Relaxed surfaces of Sc2Ni2Sn2CuLi (R3m)

Miller indices refer to the conventional cell with roughly a = 4.4 Å, c = 21.7 Å. A slab's termination, or an adsorbate's site, needn't be the most stable one. Unless it was free, the lattice is the bulk crystal's, which may come from another functional.

A (0001) slab (2 Cu, 2 Li, 4 Ni, 4 Sc and 4 Sn atoms), relaxed in r2SCAN with the first 6 atoms held:
16
Lattice="4.4419 0 0 -2.2209 3.8468 0 0 0 28.5277" pbc="T T F"
Sn 0 2.565 11.981
Ni 0 0 12.948
Sc 2.221 1.282 13.798
Li 0 2.565 14.729
Sn 0 0 15.651
Ni 2.221 1.282 16.499
Li 0 0 7.284
Sn 2.221 1.282 8.489
Ni 0 2.565 9.166
Sc 0 0 10.147
Cu 2.221 1.282 11.128
Sc 0 2.565 17.473
Cu 0 0 18.379
Sn 2.221 1.282 19.339
Ni 0 2.565 20.138
Sc 0 0 21.033

A (10-11) slab (3 Cu, 3 Li, 6 Ni, 6 Sc and 6 Sn atoms), relaxed in r2SCAN with the first 10 atoms held:
24
Lattice="4.4419 0 0 -2.2209 7.3913 0 0 0 25.7911" pbc="T T F"
Sc 0 0.006 10.764
Li 2.221 4.705 11.238
Sn 2.221 1.999 11.715
Ni 0 6.67 12.194
Sc 0 4.011 12.663
Cu 0 1.343 13.133
Sn 2.221 6.058 13.604
Ni 2.221 3.396 14.073
Sc 2.221 0.674 14.553
Li 0 5.373 15.027
Li 0 6.876 7.152
Sn 0 1.327 7.922
Ni 2.221 6.17 8.706
Sc 2.221 3.318 8.775
Cu 2.221 0.636 9.312
Sn 0 5.312 9.724
Ni 0 2.731 10.307
Sn 0 2.65 15.439
Ni 2.221 7.367 15.918
Sc 2.221 4.806 16.564
Cu 2.221 2.29 17.164
Sn 0 6.706 17.443
Ni 0 3.958 17.569
Sc 0 1.208 18.128

A (01-15) slab (4 Cu, 4 Li, 8 Ni, 8 Sc and 8 Sn atoms), relaxed in r2SCAN with the first 12 atoms held:
32
Lattice="4.4419 0 0 2.2209 9.7001 0 0 0 26.0999" pbc="T T F"
Sn 2.221 2.578 11.06
Cu 4.442 1.062 11.433
Sc 4.442 9.235 11.796
Ni 2.221 7.664 12.121
Sn 4.442 6.18 12.523
Li 2.221 4.641 12.876
Sc 4.442 3.095 13.223
Ni 2.221 1.609 13.624
Sn 4.442 0.036 13.947
Cu 4.442 8.219 14.319
Sc 2.221 6.692 14.683
Ni 4.442 5.121 15.008
Sc 4.442 8.214 7.583
Sn 4.442 5.13 8.132
Ni 2.221 6.658 8.086
Cu 2.221 3.606 8.426
Sc 4.442 2.056 8.843
Ni 2.221 0.536 9.281
Sn 2.221 8.775 9.589
Li 4.442 7.141 10.046
Sc 2.221 5.591 10.35
Ni 4.442 4.112 10.755
Sn 2.221 3.695 15.402
Li 4.442 2.151 15.715
Sc 2.221 0.519 16.164
Ni 2.221 8.754 16.652
Sn 4.442 7.215 16.842
Cu 2.221 5.798 17.283
Sc 4.442 4.215 17.597
Ni 2.221 2.572 17.691
Sn 4.442 1.258 18.206
Li 4.442 9.279 18.93

A (01-12) slab (3 Cu, 3 Li, 6 Ni, 6 Sc and 6 Sn atoms), relaxed in r2SCAN with the first 8 atoms held:
24
Lattice="4.4419 0 0 0 7.7178 0 0 0 24.8845" pbc="T T F"
Sc 2.221 1.285 11.078
Sc 0 5.167 11.086
Ni 0 0.057 12.005
Ni 2.221 3.832 11.975
Sn 0 2.606 12.903
Sn 2.221 6.436 12.893
Li 2.221 1.311 13.806
Cu 0 5.169 13.806
Sc 0 2.571 7.484
Sc 2.221 6.459 7.51
Ni 2.221 1.316 8.428
Ni 0 5.151 8.449
Sn 0 0.01 9.185
Sn 2.221 3.878 9.171
Li 0 2.595 10.19
Cu 2.221 6.43 10.175
Sc 2.221 3.911 14.669
Sc 0 7.706 14.81
Ni 0 2.573 15.633
Ni 2.221 6.492 15.855
Sn 2.221 1.357 16.496
Sn 0 5.152 16.476
Cu 2.221 3.912 17.162
Li 0 0.055 17.739
